Relaxed structures from a DFT study of these cases:
- an O vacancy near the interface of amorphous Al2O3 on amorphous InGaZn4O7
- an O vacancy with added F near the interface of amorphous Al2O3 on amorphous InGaZn4O7

They can include metastable forms and reference structures, such as a clean host or a free molecule. Learned potentials proposed many of the starting structures, and made any amorphous part.

A periodic cell (Al52FGa11In11O154Zn44, net moment 1 μB), relaxed in r2SCAN:
273
Lattice="11 0 0 0 11 0 0 0 25.5228" pbc="T T T"
Al 3.622 1.358 0.037
Zn 3.553 4.388 0.057
Zn 0.554 1.333 0.228
O 5.502 3.881 0.168
O 8.564 7.756 0.176
Al 10.682 4.571 0.351
Zn 2.227 6.989 0.417
Zn 5.086 8.637 0.398
Ga 6.638 0.499 0.521
Zn 10.511 7.896 0.462
O 7.005 9.73 0.59
In 7.561 5.809 0.686
O 3.204 8.857 0.799
Zn 8.612 2.3 1.436
O 2.985 5.596 1.441
O 6.003 7.198 1.431
O 3.942 1.871 1.694
O 10.412 1.539 1.832
O 6.866 1.362 2.125
O 7.737 3.972 2.06
O 10.848 4.457 2.136
O 0.876 7.591 2.079
In 7.742 8.442 2.139
In 5.682 3.184 2.289
Zn 4.463 6.501 2.392
O 8.679 6.576 2.548
Zn 1.352 5.672 2.596
Zn 2.362 8.891 2.654
Zn 10.706 10.885 2.814
Ga 3.046 0.946 3.049
O 9.539 9.336 2.986
O 1.666 10.675 3.023
Zn 0.326 2.763 3.174
O 4.862 4.861 3.338
Zn 10.499 7.662 3.525
In 8.932 4.799 3.636
O 3.795 7.892 3.624
O 6.957 9.566 3.682
Zn 6.334 0.594 3.842
O 2.153 2.42 3.802
O 4.413 10.958 3.784
O 5.452 2.472 4.413
Zn 5.235 8.975 4.441
O 1.933 5.455 4.46
Ga 8.661 9.994 4.644
O 10.18 3.345 4.708
In 3.41 3.836 4.695
O 10.29 0.148 4.807
Zn 5.734 5.763 4.836
O 0.955 8.381 4.82
O 9.94 6.326 5.032
Zn 2.617 7.269 5.084
Zn 1.059 10.335 5.198
O 7.555 5.005 5.269
O 7.671 0.429 5.365
Zn 4.34 0.616 5.641
O 6.367 7.395 5.572
In 0.354 4.816 5.767
Zn 9.436 1.593 5.89
Ga 8.142 6.846 5.911
O 8.921 8.655 5.899
O 2.488 0.289 6.132
O 4.661 4.665 6.103
In 6.457 3.251 6.178
O 4.995 9.775 6.215
In 10.806 7.973 6.579
O 1.86 3.592 6.659
O 3.29 7.694 6.837
Zn 6.624 10.788 6.896
Zn 1.528 1.666 6.969
O 5.429 1.463 7.062
O 8.208 2.474 7.144
Zn 5.365 8.129 7.223
Zn 2.945 9.628 7.31
O 0.58 6.183 7.443
O 0.869 9.514 7.425
O 10.725 1.495 7.576
O 8.692 6.792 7.742
Zn 4.68 5.121 7.977
O 6.241 4.023 8.237
Zn 2.355 6.801 8.233
O 6.719 9.597 8.409
Zn 9.706 2.87 8.517
Ga 1.984 3.83 8.52
Zn 4.238 1.184 8.558
O 5.591 6.755 8.552
Zn 0.079 10.837 8.567
Zn 6.984 2.313 8.759
Zn 7.298 5.596 8.832
O 2.571 2.111 8.889
Zn 10.25 5.713 8.923
O 3.855 10.299 8.932
O 3.127 5.108 9.149
In 8.302 8.448 9.058
O 0.416 4.002 9.44
O 8.803 4.453 9.361
O 9.497 10.085 9.585
O 5.68 1.395 9.939
O 2.401 7.652 9.909
Zn 5.652 10.201 10.046
O 8.569 2.015 10.072
O 1.138 10.941 10.23
O 10.448 7.115 10.264
O 7.522 7.063 10.425
Zn 5.519 7.27 10.405
Ga 8.514 0.297 10.691
In 2.821 9.583 10.658
In 2.138 1.676 10.937
Ga 8.431 3.667 11.084
Ga 1.083 7.212 11.073
Zn 3.479 5.108 11.177
Zn 10.735 9.844 11.239
O 4.738 8.822 11.261
O 7.128 10.35 11.313
Ga 5.391 2.473 11.379
O 6.622 3.864 11.41
Zn 0.388 4.362 11.385
O 3.692 3.186 11.555
Zn 8.978 6.931 11.71
O 3.449 0.29 11.807
O 9.594 4.926 11.855
O 4.932 6.118 11.972
O 1.168 8.792 12.018
O 9.705 0.252 12.098
O 0.671 2.581 12.139
O 1.681 5.73 12.115
O 9.348 8.616 12.641
Zn 6.478 5.299 12.774
O 8.532 2.655 12.939
Ga 10.151 1.768 12.953
Zn 4.721 7.835 12.978
Zn 7.717 9.597 12.983
O 5.611 1.619 13.162
Al 4.06 0.538 13.401
Zn 10.974 8.693 13.649
O 7.994 6.195 13.655
Zn 9.654 5.246 13.791
O 2.988 7.543 13.887
Al 1.897 6.145 13.989
Ga 7.15 2.391 14.115
Zn 1.418 2.626 14.15
Zn 4.405 3.145 14.104
F 2.844 4.545 14.12
O 6.33 8.351 14.094
O 3.097 1.734 14.194
O 0.19 6.822 14.219
O 6.193 4.049 14.358
O 10.895 4.007 14.426
O 4.199 10.028 14.362
O 10.996 1.29 14.459
O 7.215 10.67 14.597
O 1.239 9.704 14.795
Al 2.836 8.944 14.935
Al 7.56 7.333 14.961
Al 5.785 9.791 15.242
Al 0.326 0.022 15.559
O 7.821 1.9 15.789
O 1.744 5.876 15.881
O 9.01 7.838 15.869
Al 8.119 0.182 15.996
Al 5.922 4.825 16.045
O 4.315 5.682 16.027
Al 0.173 6.769 16.017
O 9.701 10.417 15.982
O 1.613 3.235 16.247
O 4.544 3.242 16.156
Al 10.911 3.929 16.157
O 6.746 6.436 16.215
Al 3.003 4.428 16.271
O 5.338 0.198 16.554
O 3.152 8.386 16.576
O 10.136 5.506 16.654
O 6.325 8.928 16.7
O 7.433 4.218 16.949
O 0.922 0.556 17.04
O 0.344 8.226 17.046
Al 9.718 8.964 16.988
Al 4.861 1.799 17.142
O 9.922 2.981 17.209
Al 1.649 1.992 17.546
Al 8.016 2.601 17.491
Al 3.559 6.538 17.453
Al 8.597 5.391 17.578
O 7.735 10.984 17.736
Al 6.436 7.485 17.795
Al 1.916 8.673 17.843
O 3.309 1.54 17.966
O 3.074 4.778 17.998
Al 6.078 10.26 17.987
O 6.2 2.391 18.19
O 5.051 6.57 18.455
O 7.798 6.625 18.564
O 2.423 7.217 18.633
O 9.493 9.43 18.683
O 2.231 10.058 18.839
O 1.12 2.961 18.918
O 8.843 1.901 19.01
Al 10.232 3.095 19.089
O 9.163 4.575 19.119
O 5.984 8.834 19.087
Al 8.95 0.143 19.229
O 5.116 0.166 19.336
Al 3.352 0.349 19.28
Al 2.526 4.204 19.559
Al 5.769 3.108 19.727
O 3.97 3.108 20.115
O 6.467 4.706 20.059
O 1.121 5.319 20.074
Al 5.199 5.936 20.102
O 0.738 8.426 20.14
Al 10.008 8.508 20.081
Al 8.181 5.636 20.175
O 10.685 0.267 20.264
Al 2.018 6.978 20.347
Al 1.186 10.158 20.438
O 9.35 6.993 20.48
O 3.57 5.581 20.641
Al 5.051 8.643 20.584
O 7.78 10.83 20.558
O 2.459 0.422 20.806
Al 6.131 0.352 20.895
O 10.533 3.04 20.927
O 3.318 8.337 20.982
O 5.945 2.083 21.151
O 5.869 7.16 21.199
Al 0.545 4.388 21.43
Al 10.749 1.446 21.67
O 9.525 9.193 21.651
O 5.307 9.986 21.665
Al 4.299 2.627 21.856
O 2.171 3.785 22.017
O 8.361 5.558 22.037
O 1.832 6.654 22.148
Al 9.033 7.303 22.208
Al 8.423 10.496 22.235
O 0.953 10.073 22.37
O 9.242 1.144 22.53
Al 3.281 5.337 22.52
Al 2.357 0.324 22.602
O 3.983 1.143 22.763
O 4.718 4.09 22.809
Al 2.979 8.072 22.765
O 1.077 1.629 22.919
O 6.844 0.329 22.98
O 10.769 4.823 22.968
O 7.635 7.947 23.017
Al 5.98 7.22 23.104
O 4.216 6.826 23.16
O 10.444 7.5 23.284
O 7.544 3.381 23.4
Al 8.94 4.589 23.358
Al 10.624 9.314 23.399
Al 5.074 10.556 23.398
O 3.263 9.844 23.491
Al 7.902 1.666 23.562
Al 0.825 6.361 23.678
Al 1.645 3.265 23.767
O 8.969 9.957 23.903
Al 6.033 4.219 24.015
O 2.271 5.084 24.082
O 5.753 8.869 24.105
O 6.542 5.878 24.215
O 1.95 7.861 24.246
Al 7.707 8.894 24.572
O 3.037 2.74 24.73
Al 2.123 9.571 25.027
O 5.05 0.415 25.081
O 0.402 3.156 25.102
O 9.07 4.727 25.134
O 0.301 9.533 25.104
O 8.009 1.474 25.283
O 0.338 6.14 25.432
O 2.174 0.334 25.469

A periodic cell (Al52FGa11In11O154Zn44, charge +1), relaxed in r2SCAN:
273
Lattice="11 0 0 0 11 0 0 0 25.5228" pbc="T T T"
Al 3.624 1.358 0.049
Zn 3.558 4.39 0.052
Zn 0.555 1.331 0.215
O 5.512 3.89 0.178
O 8.564 7.757 0.182
Al 10.686 4.575 0.354
Zn 2.247 6.976 0.393
Zn 10.518 7.902 0.441
Zn 5.091 8.641 0.392
Ga 6.647 0.504 0.519
O 7.006 9.733 0.591
In 7.565 5.817 0.675
O 3.21 8.848 0.801
Zn 8.618 2.31 1.427
O 2.989 5.596 1.445
O 6.012 7.198 1.438
O 3.947 1.879 1.707
O 10.42 1.553 1.84
O 6.873 1.367 2.127
O 7.753 3.983 2.07
O 10.848 4.466 2.146
O 0.873 7.598 2.086
In 7.744 8.451 2.132
In 5.695 3.191 2.28
Zn 4.463 6.511 2.383
Zn 1.35 5.692 2.583
O 8.7 6.599 2.575
Zn 2.358 8.893 2.639
Zn 10.704 10.892 2.807
Ga 3.044 0.947 3.047
O 9.534 9.354 2.979
O 1.663 10.676 3.043
Zn 0.33 2.772 3.172
O 4.868 4.87 3.329
Zn 10.479 7.664 3.513
In 8.94 4.81 3.641
O 3.79 7.895 3.624
O 6.948 9.568 3.676
Zn 6.319 0.601 3.841
O 2.155 2.423 3.811
O 4.404 10.968 3.8
O 5.462 2.491 4.397
O 1.94 5.452 4.449
Zn 5.241 8.961 4.44
Ga 8.649 9.998 4.63
O 10.193 3.36 4.713
In 3.423 3.839 4.664
O 10.281 0.154 4.807
Zn 5.732 5.757 4.835
O 0.933 8.369 4.826
O 9.948 6.308 5.049
Zn 2.608 7.279 5.075
Zn 1.042 10.321 5.186
O 7.555 5.006 5.271
O 7.66 0.426 5.364
O 6.355 7.385 5.577
Zn 4.312 0.572 5.663
In 0.369 4.82 5.754
Zn 9.425 1.573 5.907
Ga 8.129 6.845 5.915
O 8.915 8.639 5.859
O 2.459 0.263 6.148
O 4.644 4.657 6.095
In 6.447 3.241 6.174
O 4.997 9.757 6.212
In 10.779 7.951 6.579
O 1.828 3.583 6.661
O 3.268 7.69 6.834
Zn 6.615 10.78 6.894
O 5.407 1.455 7.047
Zn 1.518 1.653 6.981
O 8.199 2.471 7.139
Zn 5.353 8.13 7.234
Zn 2.898 9.606 7.336
O 0.568 6.162 7.438
O 0.832 9.485 7.438
O 10.711 1.487 7.581
O 8.703 6.82 7.741
Zn 4.671 5.116 7.971
O 6.235 4.024 8.219
Zn 2.341 6.79 8.229
O 6.713 9.586 8.403
Zn 9.699 2.857 8.53
Ga 1.973 3.82 8.52
O 5.585 6.747 8.548
Zn 4.232 1.174 8.562
Zn 0.067 10.827 8.575
Zn 6.977 2.324 8.765
Zn 7.291 5.595 8.837
O 2.555 2.097 8.87
Zn 10.239 5.709 8.936
O 3.841 10.288 8.926
O 3.114 5.103 9.131
In 8.29 8.451 9.095
O 8.792 4.447 9.35
O 0.402 3.997 9.433
O 9.488 10.088 9.583
O 5.678 1.388 9.932
O 2.381 7.651 9.896
Zn 5.64 10.193 10.046
O 8.555 2.015 10.067
O 1.132 10.936 10.227
O 10.43 7.121 10.257
O 7.512 7.044 10.424
Zn 5.506 7.256 10.406
Ga 8.505 0.3 10.695
In 2.813 9.573 10.665
In 2.132 1.666 10.934
Ga 8.418 3.665 11.088
Ga 1.066 7.214 11.068
Zn 3.467 5.102 11.179
O 4.73 8.812 11.253
Zn 10.725 9.851 11.257
O 7.133 10.317 11.293
Ga 5.379 2.47 11.374
O 6.607 3.865 11.393
Zn 0.381 4.355 11.388
O 3.674 3.176 11.495
Zn 8.965 6.926 11.725
O 3.456 0.285 11.793
O 9.587 4.923 11.846
O 4.922 6.111 11.967
O 1.164 8.791 12.014
O 9.697 0.267 12.094
O 0.668 2.578 12.127
O 1.672 5.727 12.094
O 9.35 8.624 12.624
Zn 6.464 5.29 12.778
O 8.519 2.655 12.926
Ga 10.146 1.78 12.961
Zn 4.721 7.831 12.981
Zn 7.714 9.596 12.987
O 5.607 1.62 13.147
Al 4.061 0.531 13.391
O 7.99 6.197 13.639
Zn 10.969 8.685 13.653
Zn 9.649 5.239 13.79
O 2.983 7.538 13.876
Al 1.895 6.138 13.981
Ga 7.147 2.385 14.115
Zn 4.408 3.133 14.139
F 2.843 4.54 14.089
O 6.332 8.352 14.087
O 3.098 1.732 14.173
Zn 1.417 2.618 14.154
O 0.18 6.806 14.198
O 0.006 1.27 14.445
O 6.19 4.044 14.358
O 10.866 3.973 14.415
O 4.198 10.022 14.355
O 7.21 10.676 14.589
O 1.236 9.691 14.794
Al 2.835 8.935 14.933
Al 7.561 7.33 14.958
Al 5.784 9.791 15.242
Al 0.324 0.011 15.558
O 7.822 1.899 15.784
O 1.728 5.86 15.859
O 9.025 7.827 15.851
Al 8.118 0.18 15.994
O 4.308 5.679 16.023
Al 0.158 6.764 16.003
O 9.697 10.408 15.976
Al 5.919 4.824 16.052
O 1.61 3.229 16.239
O 4.541 3.239 16.166
Al 10.902 3.918 16.151
O 6.742 6.434 16.207
Al 2.992 4.432 16.273
O 5.337 0.194 16.552
O 10.128 5.495 16.639
O 3.153 8.376 16.573
O 6.345 8.929 16.695
O 0.92 0.552 17.035
O 7.43 4.213 16.953
O 0.344 8.215 17.041
Al 9.717 8.956 16.986
Al 4.861 1.794 17.151
O 9.92 2.974 17.21
Al 1.646 1.989 17.544
Al 8.015 2.594 17.494
Al 3.569 6.539 17.459
Al 8.601 5.381 17.581
O 7.735 10.993 17.735
Al 6.442 7.483 17.793
Al 1.915 8.666 17.84
O 3.305 1.537 17.966
O 3.068 4.783 17.996
Al 6.082 10.258 17.985
O 6.201 2.389 18.194
O 5.062 6.559 18.453
O 7.807 6.624 18.558
O 2.432 7.217 18.636
O 9.491 9.428 18.68
O 2.229 10.053 18.836
O 1.12 2.961 18.915
O 8.842 1.902 19.017
Al 10.234 3.092 19.092
O 9.17 4.574 19.122
O 5.979 8.831 19.082
Al 8.952 0.143 19.23
O 5.115 0.165 19.33
Al 3.349 0.344 19.276
Al 2.526 4.203 19.555
Al 5.772 3.11 19.73
O 3.972 3.113 20.116
O 6.473 4.708 20.065
O 1.126 5.316 20.079
Al 5.203 5.936 20.106
O 0.737 8.421 20.14
Al 10.007 8.508 20.08
Al 8.186 5.635 20.176
O 10.686 0.263 20.265
Al 2.02 6.978 20.349
Al 1.187 10.154 20.434
O 9.347 6.995 20.483
O 3.574 5.584 20.646
Al 5.05 8.648 20.584
O 7.779 10.828 20.559
O 2.459 0.422 20.803
Al 6.129 0.353 20.883
O 10.54 3.037 20.932
O 3.317 8.343 20.987
O 5.944 2.082 21.154
O 5.868 7.165 21.202
Al 0.55 4.385 21.434
Al 10.752 1.441 21.672
O 9.528 9.193 21.656
O 5.308 9.992 21.665
Al 4.298 2.63 21.857
O 2.175 3.783 22.03
O 8.367 5.556 22.042
O 1.834 6.654 22.153
Al 9.034 7.302 22.211
Al 8.422 10.496 22.236
O 0.959 10.07 22.369
O 9.245 1.142 22.532
Al 3.284 5.34 22.523
Al 2.361 0.323 22.596
O 3.982 1.147 22.769
O 4.72 4.09 22.819
Al 2.978 8.077 22.766
O 1.079 1.623 22.932
O 6.846 0.328 22.994
O 10.776 4.819 22.977
O 7.637 7.945 23.021
Al 5.98 7.224 23.103
O 4.215 6.831 23.168
O 10.442 7.5 23.294
O 7.549 3.383 23.409
Al 8.947 4.587 23.36
Al 10.625 9.318 23.393
Al 5.077 10.567 23.398
O 3.264 9.852 23.501
Al 7.906 1.666 23.562
Al 0.824 6.361 23.677
Al 1.647 3.264 23.772
O 8.972 9.957 23.907
Al 6.038 4.22 24.016
O 2.277 5.088 24.092
O 5.756 8.874 24.106
O 6.54 5.882 24.223
O 1.947 7.868 24.247
Al 7.708 8.897 24.569
O 3.034 2.739 24.745
Al 2.127 9.575 25.03
O 5.053 0.421 25.091
O 0.403 3.157 25.112
O 9.073 4.729 25.142
O 0.303 9.545 25.104
O 8.021 1.476 25.287
O 0.345 6.143 25.44
O 2.18 0.328 25.515

A periodic cell (Al52FGa11In11O154Zn44, charge +1), relaxed in HSE06:
273
Lattice="11 0 0 0 11 0 0 0 25.5228" pbc="T T T"
Al 3.631 1.358 0.022
Zn 3.57 4.39 0.04
Zn 0.566 1.351 0.177
O 5.518 3.885 0.166
O 8.574 7.772 0.174
Al 10.703 4.591 0.327
Zn 2.25 6.985 0.367
Zn 10.529 7.912 0.42
Zn 5.103 8.647 0.369
Ga 6.653 0.506 0.498
O 7.014 9.738 0.57
In 7.589 5.836 0.667
O 3.214 8.854 0.772
Zn 8.625 2.309 1.405
O 3.004 5.615 1.42
O 6.022 7.21 1.418
O 3.959 1.874 1.681
O 10.438 1.563 1.815
O 6.877 1.367 2.104
O 7.774 3.989 2.054
O 10.878 4.48 2.11
O 0.88 7.605 2.088
In 7.75 8.457 2.109
In 5.727 3.2 2.257
Zn 4.472 6.525 2.369
Zn 1.371 5.701 2.564
O 8.671 6.593 2.554
Zn 2.377 8.902 2.603
Zn 10.69 10.902 2.772
Ga 3.059 0.969 3.027
O 9.536 9.353 2.957
O 1.673 10.691 3.027
Zn 0.336 2.798 3.151
O 4.878 4.877 3.3
Zn 10.492 7.684 3.518
In 8.938 4.823 3.631
O 3.797 7.91 3.615
O 6.96 9.576 3.641
O 4.396 0.014 3.827
Zn 6.31 0.638 3.846
O 2.179 2.443 3.793
O 5.536 2.537 4.355
O 1.956 5.458 4.442
Zn 5.286 8.937 4.434
In 3.445 3.859 4.613
Ga 8.642 9.994 4.606
O 10.206 3.4 4.68
O 10.269 0.155 4.776
Zn 5.757 5.718 4.829
O 0.934 8.389 4.851
O 9.958 6.317 5.022
Zn 2.614 7.303 5.071
Zn 1.051 10.345 5.083
O 7.577 5.007 5.273
O 7.663 0.409 5.361
O 6.349 7.366 5.558
Zn 4.237 0.474 5.708
In 0.381 4.832 5.731
O 8.919 8.629 5.823
Zn 9.399 1.53 5.93
Ga 8.125 6.846 5.899
O 4.634 4.636 6.074
O 2.381 0.205 6.197
In 6.432 3.217 6.175
O 5.039 9.73 6.192
In 10.764 7.948 6.571
O 1.777 3.575 6.681
O 3.236 7.694 6.853
Zn 6.597 10.791 6.893
O 5.35 1.449 7.014
Zn 1.49 1.653 7.007
O 8.168 2.449 7.146
Zn 5.301 8.11 7.217
O 0.536 6.154 7.421
Zn 2.774 9.573 7.423
O 10.678 1.451 7.595
O 0.775 9.376 7.59
O 8.685 6.844 7.729
Zn 4.661 5.119 7.957
O 6.227 4.032 8.193
Zn 2.29 6.79 8.249
O 6.713 9.64 8.436
Zn 9.68 2.839 8.545
Ga 1.948 3.818 8.529
O 5.581 6.749 8.542
Zn 4.216 1.172 8.566
Zn 0.029 10.806 8.612
Zn 6.966 2.354 8.792
Zn 7.29 5.602 8.818
O 2.531 2.096 8.883
O 3.81 10.288 8.934
Zn 10.233 5.706 8.951
O 3.1 5.098 9.114
In 8.255 8.463 9.066
O 0.387 3.996 9.448
O 8.775 4.444 9.357
O 9.45 10.07 9.619
O 5.656 1.407 9.932
O 2.395 7.644 9.923
O 8.541 2.015 10.087
Zn 5.635 10.212 10.073
O 1.129 10.932 10.249
O 10.457 7.083 10.293
O 7.518 7.07 10.41
Zn 5.506 7.258 10.406
Ga 8.492 0.301 10.721
In 2.806 9.575 10.679
In 2.124 1.657 10.945
Ga 8.409 3.664 11.101
Ga 1.085 7.209 11.096
Zn 3.467 5.096 11.186
O 4.723 8.816 11.252
Zn 10.712 9.834 11.269
Ga 5.364 2.462 11.393
O 6.601 3.848 11.417
Zn 0.369 4.354 11.409
O 7.1 10.382 11.352
O 3.663 3.167 11.482
Zn 8.966 6.936 11.716
O 3.448 0.286 11.808
O 9.57 4.912 11.865
O 4.927 6.114 11.966
O 1.164 8.79 12.027
O 9.703 0.269 12.096
O 0.665 2.571 12.134
O 1.677 5.721 12.118
O 9.351 8.626 12.638
Zn 6.458 5.281 12.798
O 8.522 2.641 12.944
Ga 10.149 1.771 12.969
Zn 4.715 7.837 12.982
Zn 7.714 9.6 13.004
O 5.595 1.629 13.169
Al 4.052 0.533 13.405
O 7.981 6.203 13.656
Zn 10.975 8.68 13.67
Zn 9.647 5.249 13.806
O 2.983 7.544 13.896
Al 1.904 6.136 14.004
Ga 7.151 2.383 14.131
F 2.857 4.549 14.11
O 6.327 8.359 14.099
O 3.091 1.732 14.181
Zn 1.411 2.621 14.17
Zn 4.41 3.118 14.186
O 0.196 6.811 14.228
O 6.193 4.036 14.382
O 10.882 3.995 14.437
O 4.194 10.029 14.374
O 0.004 1.274 14.457
O 7.211 10.678 14.612
O 1.237 9.701 14.813
Al 2.831 8.94 14.95
Al 7.551 7.337 14.972
Al 5.784 9.796 15.254
Al 0.327 0.023 15.574
O 7.828 1.898 15.8
O 1.742 5.858 15.884
O 9.002 7.848 15.866
Al 8.116 0.18 16.013
O 4.315 5.673 16.043
Al 0.184 6.765 16.026
O 9.702 10.419 15.99
Al 5.926 4.825 16.067
O 4.549 3.237 16.197
Al 10.923 3.942 16.167
O 6.736 6.437 16.218
O 1.622 3.238 16.256
Al 3.006 4.43 16.3
O 5.346 0.201 16.567
O 3.145 8.375 16.584
O 10.136 5.514 16.653
O 6.327 8.928 16.704
O 0.924 0.572 17.044
O 7.44 4.22 16.957
O 0.342 8.22 17.05
Al 9.717 8.962 16.989
Al 4.874 1.792 17.181
O 9.93 3.006 17.219
Al 8.03 2.607 17.498
Al 3.569 6.543 17.467
Al 1.655 1.999 17.559
Al 8.611 5.381 17.591
O 7.74 10.979 17.747
Al 6.444 7.484 17.799
Al 1.911 8.666 17.852
O 3.312 1.538 17.981
O 3.079 4.789 18.016
Al 6.087 10.256 17.99
O 6.216 2.398 18.209
O 5.059 6.577 18.463
O 7.805 6.619 18.561
O 2.427 7.216 18.638
O 9.505 9.434 18.683
O 2.23 10.055 18.838
O 1.128 2.971 18.925
O 8.864 1.897 19
Al 10.242 3.099 19.093
O 9.169 4.576 19.133
O 5.995 8.835 19.09
Al 8.96 0.143 19.229
O 5.12 0.166 19.329
Al 3.355 0.338 19.278
Al 2.537 4.21 19.572
Al 5.779 3.121 19.739
O 3.984 3.122 20.124
O 6.473 4.718 20.069
O 1.135 5.321 20.083
Al 5.207 5.945 20.108
O 0.746 8.429 20.142
Al 10.018 8.516 20.081
Al 8.186 5.645 20.175
O 10.692 0.266 20.265
Al 2.03 6.979 20.348
Al 1.19 10.161 20.434
O 9.343 7.009 20.478
O 3.582 5.588 20.649
Al 5.064 8.65 20.584
O 7.79 10.839 20.558
O 2.464 0.422 20.799
Al 6.139 0.358 20.88
O 10.546 3.039 20.93
O 3.334 8.34 20.979
O 5.95 2.086 21.154
O 5.877 7.169 21.204
Al 0.556 4.387 21.428
Al 10.763 1.443 21.667
O 9.535 9.2 21.653
O 5.316 10 21.657
Al 4.31 2.634 21.858
O 2.182 3.791 22.019
O 8.376 5.566 22.035
O 1.848 6.659 22.144
Al 9.04 7.31 22.203
Al 8.434 10.508 22.23
O 0.961 10.088 22.364
O 9.256 1.149 22.529
Al 3.291 5.345 22.517
Al 2.367 0.331 22.588
O 3.986 1.153 22.764
O 4.727 4.091 22.822
Al 2.996 8.076 22.753
O 1.089 1.633 22.921
O 6.856 0.335 22.979
O 10.782 4.832 22.964
O 7.647 7.944 23.02
Al 5.991 7.225 23.098
O 4.227 6.831 23.164
O 10.452 7.508 23.277
O 7.564 3.393 23.405
Al 8.956 4.601 23.352
Al 10.632 9.321 23.377
Al 5.083 10.57 23.384
Al 7.913 1.674 23.546
O 3.272 9.855 23.48
Al 0.832 6.369 23.656
Al 1.657 3.277 23.755
O 8.98 9.962 23.895
Al 6.051 4.227 24.013
O 2.284 5.095 24.079
O 5.765 8.879 24.086
O 6.551 5.886 24.224
O 1.955 7.878 24.22
Al 7.717 8.904 24.555
O 3.028 2.743 24.739
Al 2.133 9.581 25
O 5.061 0.421 25.074
O 0.405 3.174 25.082
O 9.086 4.751 25.129
O 0.313 9.547 25.084
O 8.022 1.481 25.266
O 0.358 6.16 25.419
O 2.186 0.332 25.485
